Relaxed structures: Fd-3m Ge(110) on Pnma La2TiO5(001)

2 cells of Ge(110) on 1 of La2TiO5(001), with [1-10] along [010]; the film is strained by −2.0% and −2.8% in the plane and +1.9% along its normal. The learned potential PET-MAD placed the film on the substrate, for up to three pairs of terminations. DFT then relaxed up to 6 Å on each side of the interface, with the rest of the substrate held and the rest of the film rigid, and the same atoms of each slab alone.

The strained slab of Fd-3m Ge(110) alone (Ge44H4), relaxed in r2SCAN+rVV10:
48
Lattice="3.9194 0 0 0 10.9959 0 0 0 35.84" pbc="T T F"
Ge 0.028 0.095 6.952
Ge 1.983 3.457 6.955
Ge 0 4.687 7.795
Ge 1.965 9.862 7.792
Ge 0.273 1.029 9.319
Ge 2.232 2.52 9.319
Ge 0.103 6.561 9.353
Ge 2.063 7.989 9.354
Ge 2.131 3.814 11.402
Ge 0.163 5.232 11.421
Ge 2.122 9.316 11.422
Ge 0.17 10.734 11.403
Ge 0.176 1.072 13.453
Ge 2.135 2.48 13.453
Ge 0.176 6.57 13.453
Ge 2.135 7.978 13.453
Ge 2.135 3.821 15.492
Ge 0.176 5.229 15.492
Ge 2.135 9.319 15.492
Ge 0.176 10.727 15.492
Ge 0.176 1.072 17.53
Ge 2.135 2.48 17.53
Ge 0.176 6.57 17.53
Ge 2.135 7.978 17.53
Ge 2.135 3.821 19.568
Ge 0.176 5.229 19.569
Ge 2.135 9.319 19.568
Ge 0.176 10.727 19.569
Ge 0.176 1.072 21.607
Ge 2.135 2.48 21.607
Ge 0.176 6.57 21.607
Ge 2.135 7.978 21.607
Ge 2.136 3.82 23.643
Ge 0.178 5.227 23.641
Ge 2.136 9.318 23.643
Ge 0.178 10.725 23.641
Ge 0.178 1.068 25.676
Ge 2.137 2.484 25.677
Ge 0.178 6.566 25.676
Ge 2.137 7.982 25.677
Ge 2.138 3.831 27.703
Ge 0.178 5.223 27.702
Ge 2.138 9.329 27.703
Ge 0.178 10.721 27.702
H 0.182 0.689 28.902
H 2.14 2.866 28.901
H 0.182 6.187 28.902
H 2.14 8.364 28.901

The interface (Ge44H4La16O40Ti8), relaxed in r2SCAN+rVV10:
112
Lattice="3.9194 0 0 0 10.9959 0 0 0 64" pbc="T T F"
La 2.939 7.465 7.717
O 0.976 6.422 8.058
O 0.981 9.132 8.22
O 2.94 8.225 9.947
Ti 0.977 8.872 9.984
O 0.979 10.458 10.811
La 2.939 1.049 11.025
O 0.979 2.314 11.134
O 0.981 7.804 11.664
La 2.941 6.545 11.84
O 0.983 5.094 12.397
Ti 0.985 3.352 12.699
O 2.938 2.851 12.767
O 2.939 10.923 13.025
La 0.98 9.512 13.422
O 2.939 7.957 13.763
O 0.98 3.003 14.558
La 2.939 1.494 14.864
O 0.98 0.092 15.331
Ti 2.939 7.625 15.623
O 0.98 8.112 15.584
O 2.939 5.906 16.102
La 0.98 4.445 16.609
O 2.939 3.089 16.772
O 2.939 8.587 17.253
La 0.98 9.943 17.415
O 2.939 0.408 17.923
Ti 2.939 2.127 18.401
O 0.98 2.614 18.44
O 0.98 5.59 18.693
La 2.939 6.992 19.161
O 0.98 8.501 19.466
O 2.939 2.495 20.247
La 0.98 4.004 20.553
O 2.939 5.406 21.02
O 2.939 8.382 21.273
Ti 0.98 8.868 21.312
O 0.98 10.588 21.791
La 2.939 1.053 22.298
O 0.98 2.409 22.46
O 0.98 7.906 22.942
La 2.939 6.551 23.104
O 0.98 5.09 23.612
O 2.939 2.884 24.129
Ti 0.98 3.371 24.09
O 2.939 10.904 24.382
La 0.98 9.502 24.85
O 2.939 7.993 25.155
O 0.979 3.028 25.95
La 2.939 1.476 26.282
O 0.982 0.077 26.679
Ti 2.939 7.658 27.025
O 0.981 8.127 26.965
O 2.937 5.918 27.407
La 0.975 4.461 27.838
O 2.933 3.222 28.044
O 2.942 8.708 28.586
La 0.983 9.962 28.689
O 2.949 0.58 28.889
Ti 2.955 2.181 29.692
O 0.969 2.869 29.825
O 2.93 1.909 31.453
La 0.974 2.976 32.461
O 2.933 3.943 33.263
Ge 0.974 6.499 34.417
Ge 0.972 0.627 34.501
Ge 2.934 5.043 34.764
Ge 2.932 10.416 35.19
Ge 2.933 3.417 36.646
Ge 0.974 1.954 36.684
Ge 0.973 7.372 36.713
Ge 2.933 8.758 36.904
Ge 0.974 0.631 38.755
Ge 2.933 4.643 38.774
Ge 0.974 6.059 38.776
Ge 2.933 10.225 38.841
Ge 0.974 1.919 40.822
Ge 2.933 3.327 40.822
Ge 0.974 7.416 40.822
Ge 2.933 8.825 40.822
Ge 0.974 0.578 42.861
Ge 2.933 4.667 42.861
Ge 0.974 6.076 42.861
Ge 2.933 10.165 42.861
Ge 0.974 1.919 44.899
Ge 2.933 3.327 44.899
Ge 0.974 7.416 44.899
Ge 2.933 8.825 44.899
Ge 0.974 0.578 46.938
Ge 2.933 4.667 46.938
Ge 0.974 6.076 46.938
Ge 2.933 10.165 46.938
Ge 0.974 1.919 48.976
Ge 2.933 3.327 48.976
Ge 0.974 7.416 48.976
Ge 2.933 8.825 48.976
Ge 0.976 0.576 51.01
Ge 2.934 4.667 51.012
Ge 0.976 6.074 51.01
Ge 2.934 10.165 51.012
Ge 0.976 1.915 53.045
Ge 2.935 3.331 53.046
Ge 0.976 7.413 53.045
Ge 2.935 8.828 53.046
Ge 0.976 0.572 55.072
Ge 2.936 4.678 55.072
Ge 0.976 6.07 55.072
Ge 2.936 10.176 55.072
H 0.98 1.536 56.271
H 2.938 3.712 56.27
H 0.98 7.034 56.271
H 2.938 9.21 56.27

The interface (Ge44H4La16O40Ti8), relaxed in r2SCAN+rVV10:
112
Lattice="3.9194 0 0 0 10.9959 0 0 0 61.44" pbc="T T F"
La 2.944 6.976 6.916
O 0.983 8.088 7.004
O 2.899 5.631 8.489
O 2.946 8.518 8.697
Ti 0.978 8.883 8.822
O 0.982 10.592 9.257
La 2.939 1.161 9.845
O 0.978 2.38 10.023
O 0.983 7.931 10.396
La 2.94 6.422 10.612
O 0.98 5.184 11.393
O 2.939 2.945 11.636
Ti 0.984 3.417 11.588
O 2.939 10.953 11.815
La 0.98 9.495 12.323
O 2.94 8.036 12.646
O 0.98 3.003 13.412
La 2.939 1.494 13.717
O 0.98 0.092 14.185
O 0.98 8.112 14.438
Ti 2.939 7.625 14.476
O 2.939 5.906 14.955
La 0.98 4.445 15.463
O 2.939 3.089 15.625
O 2.939 8.587 16.106
La 0.98 9.943 16.268
O 2.939 0.408 16.776
Ti 2.939 2.127 17.255
O 0.98 2.614 17.293
O 0.98 5.59 17.547
La 2.939 6.992 18.014
O 0.98 8.501 18.32
O 2.939 2.495 19.101
La 0.98 4.004 19.406
O 2.939 5.406 19.874
O 2.939 8.382 20.127
Ti 0.98 8.868 20.165
O 0.98 10.588 20.644
La 2.939 1.053 21.152
O 0.98 2.409 21.314
O 0.98 7.906 21.795
La 2.939 6.551 21.958
O 0.98 5.09 22.465
Ti 0.98 3.371 22.944
O 2.939 2.884 22.982
O 2.939 10.904 23.236
La 0.98 9.502 23.703
O 2.939 7.993 24.009
O 0.979 3.057 24.807
La 2.938 1.486 25.107
O 0.981 0.089 25.538
O 0.978 8.113 25.817
Ti 2.939 7.648 25.876
O 2.934 5.891 26.209
O 2.936 3.15 26.85
La 0.971 4.487 26.755
O 2.939 8.713 27.433
La 0.979 9.985 27.553
O 2.943 0.573 27.874
Ti 2.942 2.256 28.503
O 0.98 2.572 28.543
O 2.962 4.376 29.362
O 2.911 2.109 30.492
La 0.996 3.825 30.547
Ge 2.65 0.807 31.797
Ge 1.485 6.419 32.52
Ge 0.671 1.642 33.169
Ge 3.416 7.645 33.235
Ge 3.824 3.596 34.665
Ge 1.829 5.115 34.706
Ge 3.351 9.435 34.844
Ge 1.358 10.882 34.808
Ge 1.631 6.503 36.772
Ge 3.557 7.953 36.833
Ge 1.595 1.095 36.896
Ge 3.572 2.503 36.854
Ge 3.573 3.818 38.88
Ge 1.614 5.226 38.881
Ge 3.573 9.315 38.88
Ge 1.614 10.724 38.881
Ge 1.614 1.069 40.919
Ge 3.573 2.477 40.919
Ge 1.614 6.566 40.919
Ge 3.573 7.975 40.919
Ge 3.573 3.818 42.957
Ge 1.614 5.226 42.958
Ge 3.573 9.315 42.957
Ge 1.614 10.724 42.958
Ge 1.614 1.069 44.996
Ge 3.573 2.477 44.996
Ge 1.614 6.566 44.996
Ge 3.573 7.975 44.996
Ge 3.573 3.818 47.034
Ge 1.614 5.226 47.035
Ge 3.573 9.315 47.034
Ge 1.614 10.724 47.035
Ge 1.614 1.068 49.07
Ge 3.576 2.475 49.068
Ge 1.614 6.566 49.07
Ge 3.576 7.973 49.068
Ge 3.576 3.814 51.103
Ge 1.616 5.23 51.105
Ge 3.576 9.312 51.103
Ge 1.616 10.727 51.105
Ge 1.616 1.079 53.13
Ge 3.575 2.471 53.13
Ge 1.616 6.577 53.13
Ge 3.575 7.969 53.13
H 1.619 0.114 54.328
H 3.579 3.435 54.329
H 1.619 5.612 54.328
H 3.579 8.933 54.329
